Relaxed structures: amorphous Bi69Ge31 oxide

A learned potential made each cell by melting and quenching, and DFT then relaxed it at 0 K.

A cell of the glass, with its volume free (Bi26Ge12O63), relaxed in r2SCAN+rVV10:
101
Lattice="11.7366 0 0 0 11.7366 0 0 0 11.7366" pbc="T T T"
O 1.355 0.055 0.123
Bi 3.499 1.205 0.114
O 7.67 3.822 0.07
Ge 5.935 9.755 0.097
Ge 6.384 4.988 0.264
Ge 1.337 3.902 0.409
O 5.758 11.508 0.397
O 7.103 6.56 0.76
O 9.595 2.181 0.898
O 2.156 7.599 0.98
O 2.51 2.777 1.098
Bi 9.373 6.552 1.141
Bi 0.049 1.287 1.447
O 5.136 4.972 1.496
O 9.804 8.702 1.51
Bi 2.368 9.611 1.503
O 6.669 9.241 1.645
O 10.495 11.329 1.621
O 6.705 1.79 1.89
O 0.35 4.032 1.879
O 3.869 0.825 2.332
Ge 10.739 9.834 2.456
Bi 6.113 7.411 2.646
O 0.649 9.343 2.811
Bi 8.634 2.309 2.855
Bi 6.015 11.649 2.881
O 11.703 6.626 2.961
O 3.833 9.117 2.988
Bi 5.292 3.528 3.221
O 7.325 4.039 3.247
O 9.787 4.492 3.305
Ge 11.501 4.947 3.27
O 1.138 0.603 3.403
O 8.184 11.672 3.382
O 8.033 7.087 3.452
Ge 2.801 0.874 3.75
O 10.145 9.807 4.142
O 5.974 1.547 4.442
O 0.583 4.146 4.619
Bi 8.395 5.457 4.737
Ge 3.764 9.543 4.694
O 3.134 2.256 4.784
O 5.36 5.426 4.77
Ge 9.038 11.057 4.786
O 3.665 11.356 4.771
Bi 0.15 7.971 4.858
O 5.442 9.148 5.113
O 9.889 0.73 5.437
O 10.355 6.282 5.402
O 2.448 8.724 5.462
Bi 11.547 2.126 5.602
Bi 2.472 4.794 5.642
O 8.16 10.439 6.135
Bi 4.769 1.517 6.225
O 10.049 3.444 6.326
O 1.102 6.286 6.335
Ge 5.356 5.721 6.521
O 11.306 9.117 6.778
Bi 6.375 9.492 7.014
O 3.737 6.236 7.062
O 6.614 6.786 7.124
Bi 10.88 5.337 7.238
O 5.496 11.454 7.246
O 2.867 0.647 7.333
O 2.01 3.51 7.294
O 5.569 4.132 7.272
Bi 7.839 2.816 7.572
O 9.324 7.083 7.718
Bi 2.327 7.964 7.705
O 0.199 1.596 7.8
O 4.137 9.242 7.906
Ge 1.902 1.935 8.133
Ge 10.475 8.382 8.101
Bi 10.23 11.708 8.073
O 8.571 4.576 8.571
O 8.864 1.412 8.788
O 11.725 7.38 8.852
Bi 3.86 11.088 8.856
O 9.573 9.618 8.967
O 6.323 2.396 9.136
Bi 7.738 6.495 9.079
O 1.727 10.548 9.187
Bi 4.648 3.702 9.369
O 2.76 2.022 9.652
O 2.422 7.464 9.93
O 10.941 0.076 10.102
O 5.797 5.334 10.344
O 7.01 9.449 10.499
Ge 0.631 10.88 10.507
Bi 9.988 3.326 10.8
O 9.332 7.567 10.907
Bi 0.452 7.156 10.991
O 0.33 2.812 11.176
O 0.049 9.392 11.243
Bi 9.199 9.669 11.181
Bi 7.003 1.697 11.323
O 2.009 5.244 11.302
O 5.093 2.683 11.415
O 10.532 5.23 11.423
Bi 3.706 6.889 11.467
O 4.311 9.107 11.62

A cell of the glass, with its volume free (Bi26Ge12O63), relaxed in r2SCAN+rVV10:
101
Lattice="11.7197 0 0 0 11.7197 0 0 0 11.7197" pbc="T T T"
Bi 2.344 10.997 0.067
O 10.633 2.122 0.202
Ge 0.753 2.234 0.265
Bi 5.622 9.875 0.472
O 7.3 11.391 0.563
Bi 5.745 1.734 0.74
O 1.69 6.964 0.837
Bi 9.32 3.656 0.908
O 10.316 10.33 0.869
Bi 5.639 5.483 0.965
O 3.64 8.673 1.003
O 0.71 0.57 1.372
O 6.332 7.623 1.564
O 1.191 3.226 1.656
O 7.562 2.31 1.767
O 4.532 11.196 1.847
Ge 11.422 10.942 2.079
O 5.009 3.005 2.37
O 0.983 9.859 2.613
O 4.257 6.509 2.703
Bi 2.352 7.907 2.706
Ge 5.48 7.864 3.137
Bi 8.338 11.088 3.132
O 10.353 3.146 3.218
O 10.598 0.126 3.341
O 6.459 9.67 3.275
Bi 0.529 2.095 3.358
Bi 8.613 7.141 3.464
Bi 3.284 4.54 3.638
O 10.526 6.074 3.579
O 4.161 9.028 3.596
O 9.483 9.238 3.636
Ge 5.032 10.817 3.551
O 6.227 0.494 3.757
Bi 6.616 2.682 3.765
O 8.146 4.819 3.972
Ge 9.885 4.55 4.193
O 6.331 7.129 4.5
O 1.591 3.511 4.735
O 4.781 3.78 4.924
O 2.684 6.272 4.922
O 4.019 11.183 4.983
Bi 1.643 10.018 5.266
O 8.509 10.935 5.318
O 1.379 0.332 5.529
Ge 9.523 9.417 5.511
O 8.901 7.7 5.584
O 11.187 9.932 5.813
O 10.276 4.297 5.877
Bi 3.662 1.398 5.997
Bi 10.859 0.695 6.087
Bi 6.373 8.517 6.355
Ge 3.358 6.731 6.47
O 5.824 1.899 6.595
Bi 0.732 4.318 6.617
O 4.182 8.279 6.574
Bi 6.125 4.127 6.722
O 8.819 1.682 6.869
O 4.492 5.513 7.13
O 0.156 2.329 7.203
Bi 7.229 0.29 7.267
O 8.927 9.576 7.359
O 1.678 9.688 7.406
Bi 9.11 5.849 7.514
O 2.204 6.455 7.748
O 6.869 6.916 7.725
O 3.409 0.485 7.881
O 2.577 3.432 7.865
O 11.097 11.621 8.098
O 5.982 9.549 8.388
O 8.029 4.151 8.483
Ge 0.489 10.313 8.505
O 10.791 4.691 8.565
Bi 1.717 1.61 8.844
O 5.505 3.839 8.787
Bi 3.847 9.789 8.776
Bi 9.409 2.419 8.855
Ge 9.489 8.956 8.879
Bi 3.417 5.04 9.017
O 7.87 0.868 9.247
O 9.181 7.251 9.2
O 11.233 8.989 9.158
Bi 6.694 7.783 9.728
O 1.332 11.084 9.83
Ge 6.805 4.047 10.027
O 4.398 7.912 10.026
O 0.949 6.14 10.07
Ge 11.535 4.815 10.169
O 8.594 9.678 10.195
O 0.757 3.338 10.445
O 1.951 8.609 10.592
O 6.811 5.73 10.668
O 4.281 10.881 10.735
O 8.198 3.122 10.771
Bi 9.041 11.555 11.133
O 2.215 1.448 11.243
O 5.616 3.55 11.33
Bi 0.108 7.669 11.261
Ge 3.176 7.529 11.412
O 10.466 5.238 11.47
O 3.912 5.9 11.586

A cell of the glass, with its volume free (Bi26Ge11O61), relaxed in r2SCAN+rVV10:
98
Lattice="11.6459 0 0 0 11.6459 0 0 0 11.6459" pbc="T T T"
O 7.559 0.941 0.006
Bi 1.668 2.093 0.151
O 10.432 8.257 0.213
Bi 6.009 10.458 0.229
Bi 4.473 7.023 0.501
O 8.051 9.779 0.541
O 5.875 5.16 0.859
O 6.079 8.338 0.923
Bi 9.973 10.72 0.881
Ge 7.966 1.585 1.582
O 9.329 2.748 1.704
Bi 7.86 4.953 1.696
O 8.301 7.096 1.732
O 0.691 10.066 1.711
O 3.418 0.901 2.065
O 6.51 2.326 2.195
O 3.303 7.82 2.279
O 6.027 10.885 2.274
O 8.798 0.285 2.498
Bi 11.588 8.252 2.546
O 9.824 9.396 2.607
Bi 7.57 8.888 2.809
Bi 5.093 0.772 3.369
Bi 1.924 0.053 3.512
Bi 10.282 1.772 3.584
O 1.506 4.912 3.748
O 7.327 4.926 3.92
Ge 3.918 7.649 3.886
Bi 3.447 3.945 3.972
O 10.548 6.033 4.144
O 5.638 8.135 4.059
O 3.691 10.877 4.284
O 2.347 1.923 4.531
O 8.399 2.224 4.537
O 4.218 5.973 4.488
O 8.386 7.798 4.712
Ge 0.124 4.913 4.8
O 11.232 8.663 4.805
O 11.055 3.317 5
Ge 7.262 3.531 4.985
O 5.621 2.986 5.174
Ge 10.026 7.413 5.175
O 2.915 8.288 5.169
O 9.975 0.217 5.335
Bi 6.487 6.554 5.374
Bi 7.8 0.049 5.545
O 1.199 11.519 5.82
O 3.096 3.874 6.054
O 0.521 5.44 6.447
Bi 3.528 9.991 6.408
O 5.743 10.243 6.408
Bi 1.571 2.026 6.54
O 7.879 4.19 6.543
Bi 11.108 10.564 6.599
O 10.014 7.012 6.867
Bi 2.841 6.043 6.996
O 7.771 1.394 7.136
O 8.361 10.29 7.145
O 5.302 5.478 7.234
Bi 9.47 2.898 7.281
O 6.97 7.69 7.287
Ge 6.877 9.4 7.485
O 3.31 1.25 7.593
Bi 4.844 3.33 7.569
O 3.908 8.167 7.823
O 11.278 0.645 8.048
Ge 11.16 6.207 7.978
O 3.084 4.412 8.481
O 10.363 4.693 8.557
O 1.184 6.42 8.638
Bi 6.729 5.886 8.82
O 3.768 10.484 8.913
Ge 3.754 0.567 9.184
O 6.297 9.562 9.178
O 8.826 2.565 9.327
O 10.518 7.371 9.305
Ge 4.635 8.762 9.311
Bi 7.768 0.694 9.382
O 5.758 4.123 9.58
Ge 11.173 0.032 9.708
O 5.209 1.367 9.693
O 5.325 7.103 9.898
O 0.474 10.193 9.863
O 9.508 11.134 9.944
O 0.968 3.404 10.262
Bi 2.211 5.127 10.315
O 2.51 0.738 10.421
Bi 10.275 4.007 10.658
Ge 11.542 7.392 10.73
O 4.022 8.977 10.988
O 11.447 1.04 11.121
O 8.637 5.419 11.186
O 1.492 7.944 11.177
O 0.007 5.7 11.254
Bi 8.38 7.665 11.273
Bi 5.437 3.154 11.439
Bi 1.961 10.016 11.413
O 3.362 3.547 11.562

A cell of the glass, with its volume free (Bi26Ge12O63), relaxed in r2SCAN+rVV10:
101
Lattice="11.7786 0 0 0 11.7786 0 0 0 11.7786" pbc="T T T"
Bi 6.362 3.982 0.17
O 11.24 5.461 0.187
O 1.573 7.542 0.498
O 0.717 0.461 0.559
O 8.44 4.936 0.649
O 4.623 8.568 0.745
O 6.856 11.53 0.714
Ge 1.526 2.039 0.829
Ge 8.346 0.631 0.931
Bi 10.034 3.482 0.925
O 5.452 5.717 1.012
O 3.293 2.156 1.056
Ge 0.688 6.192 1.174
O 4.166 11.336 1.299
O 7.668 9.004 1.425
O 8.168 2.262 1.541
Bi 2.296 10.159 1.578
O 1.946 5.161 1.83
Bi 7.424 6.855 1.854
Bi 10.226 9.238 2.098
O 9.294 11.43 2.138
O 0.774 2.58 2.341
Bi 4.006 6.832 2.298
Bi 5.926 9.966 2.34
O 11.569 6.943 2.555
O 0.306 10.051 2.62
O 10.06 4.342 2.945
O 2.177 0.023 3
O 5.808 7.697 3.166
O 3.262 9.103 3.257
Bi 4.061 1.116 3.416
Ge 10.375 5.957 3.442
O 9.033 7.058 3.57
Bi 1.633 4.019 3.704
O 3.785 4.897 3.74
Ge 8.756 11.334 3.905
O 7.142 10.74 4.088
Bi 0.335 11.669 4.082
O 9.993 10.108 4.257
O 5.663 2.577 4.44
O 2.777 2.4 4.566
O 9.092 1.049 4.652
O 6.507 5.059 4.669
Ge 4.993 4.179 4.825
Bi 7.933 2.944 4.89
O 11.312 5.736 4.944
O 3.777 0.019 5.294
Bi 3.326 9.564 5.385
O 1.238 10.166 5.369
Bi 7.567 6.835 5.615
Bi 0.211 8.225 5.761
O 10.712 2.983 5.933
O 8.831 4.963 6.026
O 2.204 7.694 6.138
Ge 10.545 4.733 6.227
O 0.873 1.031 6.438
O 4.393 4.192 6.485
O 9.457 7.613 6.568
Bi 2.996 1.342 6.794
O 6.586 8.896 6.837
O 7.467 2.458 6.909
Bi 8.208 10.21 7.021
Ge 11.189 1.715 7.115
O 9.89 0.534 7.369
O 11.621 5.156 7.497
Bi 2.435 5.372 7.454
O 6.627 6.272 7.562
O 3.006 11.114 7.793
O 11.659 8.245 7.942
Bi 5.167 7.765 8.035
Ge 9.98 7.703 8.223
Bi 5.908 4.304 8.276
O 7.403 11.449 8.519
Bi 8.397 1.531 8.597
O 2.3 3.584 8.665
O 11.192 2.285 8.762
O 4.244 5.645 8.771
O 9.07 9.111 8.818
O 9.808 6.315 9.278
O 1.634 6.027 9.415
Ge 2.851 11.129 9.521
Bi 11.608 4.269 9.615
O 3.24 8.17 9.868
O 6.003 8.321 9.961
Bi 1.105 8 10.149
O 2.952 0.963 10.192
O 7.033 5.151 10.222
O 1.441 10.314 10.174
O 4.967 3.332 10.285
O 9.512 4.013 10.377
O 4.37 10.566 10.363
Bi 3.036 4.379 10.522
Ge 8.729 5.645 10.651
Bi 11.287 11.618 10.671
Ge 4.54 8.839 10.826
Bi 8.185 9.364 10.918
O 9.318 0.756 11.248
O 1.151 3.116 11.274
O 8.542 7.289 11.425
Bi 4.667 0.913 11.528
O 10.383 9.847 11.587

A cell of the glass, with its volume free (Bi26Ge12O63), relaxed in r2SCAN+rVV10:
101
Lattice="11.808 0 0 0 11.808 0 0 0 11.808" pbc="T T T"
O 1.273 7.091 0.025
O 3.535 1.83 0.293
O 3.799 9.784 0.346
O 9.456 1.639 0.417
Bi 1.696 10.495 0.352
O 8.26 11.037 0.391
O 7.341 2.975 0.643
O 0.593 0.765 0.694
Ge 7.724 1.125 0.653
Bi 9.319 3.886 0.725
O 10.465 8.646 0.741
Bi 3.23 6.702 0.777
Bi 5.152 3.667 0.909
O 5.813 5.805 1.028
Bi 7.963 9.107 1.438
Bi 4.972 11.658 1.737
O 11.521 2.97 1.969
O 2.641 11.543 2.039
Bi 2.111 1.887 2.096
Bi 0.096 7.541 2.116
Bi 10.761 0.899 2.162
O 1.825 8.783 2.167
O 6.034 9.574 2.198
O 7.073 0.758 2.262
O 3.71 4.837 2.585
O 4.311 1.775 2.785
O 10.108 5.504 3.052
O 7.646 6.938 3.082
Bi 5.5 6.233 3.22
O 9.37 2.514 3.275
O 8.559 9.834 3.447
O 1.084 5.237 3.518
O 11.33 9.2 3.507
O 6.259 4.323 3.727
O 0.515 0.938 3.824
Bi 11.126 3.788 3.901
Bi 2.345 10.028 3.943
O 4.692 11.186 3.863
Ge 2.67 4.7 4.045
Ge 8.865 6.212 4.07
O 3.963 8.523 4.292
Bi 8.429 0.852 4.419
Ge 9.872 9.205 4.446
Bi 6.024 9.529 4.357
O 2.597 3.026 4.644
Bi 4.404 1.521 4.888
O 9.54 7.519 5.062
Ge 7.073 3.936 5.229
O 3.515 5.73 5.186
O 8.523 4.971 5.297
O 7.128 2.218 5.376
O 6.885 11.334 5.532
O 1.619 8.653 5.649
O 2.775 0.34 5.654
Bi 0.822 1.186 5.928
O 9.856 1.436 6.018
O 5.984 7.092 5.967
O 9.847 9.956 6.021
Bi 3.712 7.624 6.237
O 6.158 4.339 6.689
O 4.792 9.965 6.688
O 0.578 11.111 6.991
Ge 0.883 9.401 7.065
Ge 6.326 10.798 7.088
Ge 6.329 6 7.3
Bi 9.282 8.454 7.508
Ge 9.51 1.851 7.677
O 11.538 8.276 7.769
O 7.448 9.706 7.86
O 5.739 0.353 8.04
O 8.565 3.332 8.048
O 11.145 2.19 8.237
O 2.253 9.195 8.245
Bi 3.427 11.072 8.189
O 7.766 6.281 8.303
O 5.063 6.125 8.525
O 8.519 0.796 8.722
Bi 6.622 2.079 9.098
Bi 9.7 4.919 9.079
O 4.05 2.248 9.345
Bi 3.693 4.484 9.47
O 4.858 10.084 9.461
Bi 1.131 7.416 9.634
O 9.27 9.213 9.828
O 10.831 6.911 10.136
Bi 7.492 10.623 10.088
O 1.477 2.64 10.179
Bi 11.399 1.656 10.329
O 0.317 9.26 10.316
O 2.434 11.72 10.294
O 5.629 4.207 10.397
Ge 2.863 1.609 10.509
Bi 6.544 6.208 10.525
O 10.505 3.566 10.663
O 3.999 7.459 10.667
O 8.429 5.129 10.761
Ge 10.564 8.544 10.804
Ge 4.715 9.069 10.861
O 6.657 0.911 10.987
O 6.455 8.893 11.212
O 3.304 4.813 11.556

A cell of the glass, with its volume free (Bi26Ge11O61), relaxed in r2SCAN+rVV10:
98
Lattice="11.6278 0 0 0 11.6278 0 0 0 11.6278" pbc="T T T"
O 3.074 3.777 0.003
O 7.542 8.944 0.314
O 10.407 2.864 0.619
Bi 8.16 6.573 0.703
O 7.999 4.34 0.772
Bi 4.34 6.377 0.85
Bi 3.813 10.756 0.866
Bi 1.581 2.448 1.049
O 3.494 1.207 1.166
O 0.883 9.016 1.242
O 5.982 11.265 1.176
O 8.606 11.504 1.201
Bi 0.893 6.536 1.414
O 0.209 0.278 1.522
Ge 7.425 10.265 1.467
O 4.806 8.258 1.873
O 10.107 6.076 2.122
O 0.674 4.307 2.167
Ge 0.34 10.318 2.285
Bi 4.734 2.687 2.427
O 2.867 6.027 2.412
O 6.89 6.535 2.511
Bi 10.319 3.919 2.855
O 2.585 2.709 2.977
O 7.276 9.398 3.028
Ge 6.115 8.027 3.059
O 10.41 10.044 3.135
O 1.617 10.464 3.501
O 5.554 1.146 3.574
O 0.72 7.419 3.587
Bi 10.087 7.291 3.918
Bi 2.486 8.548 3.968
O 8.364 0.331 4.092
Bi 2.235 4.561 4.13
O 4.42 4.098 4.329
O 11.496 2.774 4.514
O 10.685 5.363 4.624
Ge 9.635 10.812 4.565
Ge 6.825 0.921 4.744
O 5.546 7.955 4.708
Bi 1.269 1.244 5.026
Bi 7.325 4.888 5.034
O 8.214 6.833 5.316
O 10.874 0.051 5.488
O 9.214 9.477 5.599
O 7.027 2.39 5.686
O 2.268 2.967 5.792
O 6.088 11.331 5.797
O 1.959 8.703 6.006
Bi 7.208 8.488 6.193
O 8.835 4.232 6.423
Bi 4.309 3.559 6.516
Bi 10.999 4.053 6.46
O 6.014 5.083 6.651
Bi 0.057 7.754 6.871
O 3.118 5.311 6.952
O 1.09 0.939 7.326
Bi 3.659 7.606 7.31
O 8.166 0.367 7.506
O 10.101 2.192 7.454
Ge 6.476 11.458 7.523
Bi 10.558 0.116 7.696
Bi 8.025 2.63 7.736
O 10.725 5.996 7.916
O 5.648 9.996 8.021
O 1.641 7.115 8.122
O 7.001 7.387 8.183
O 11.039 9.083 8.405
O 5.778 1.074 8.566
O 0.985 3.642 8.581
Ge 1.208 1.951 8.828
Bi 3.536 11.05 8.906
Bi 6.294 5.485 8.952
O 3.156 8.974 8.984
O 4.36 3.874 9.099
O 4.482 6.592 9.103
Bi 2.384 5.3 9.206
O 8.24 9.713 9.245
O 11.623 1.073 9.7
O 2.776 1.693 9.735
Ge 10.544 5.909 9.655
Ge 9.774 9.041 9.707
O 9.387 4.609 9.94
Bi 6.355 8.673 9.9
O 9.583 7.339 10.178
O 8.429 2.125 10.375
Ge 4.004 2.824 10.439
Bi 1.415 8.805 10.475
O 0.36 5.884 10.599
O 4.831 10.941 10.573
Bi 6.667 0.65 10.731
O 2.271 10.733 10.77
O 6.465 6.581 10.926
O 10.657 9.94 10.907
O 5.476 2.32 11.228
Ge 9.048 3.483 11.297
O 2.706 7.306 11.538
Bi 10.298 0.448 11.562
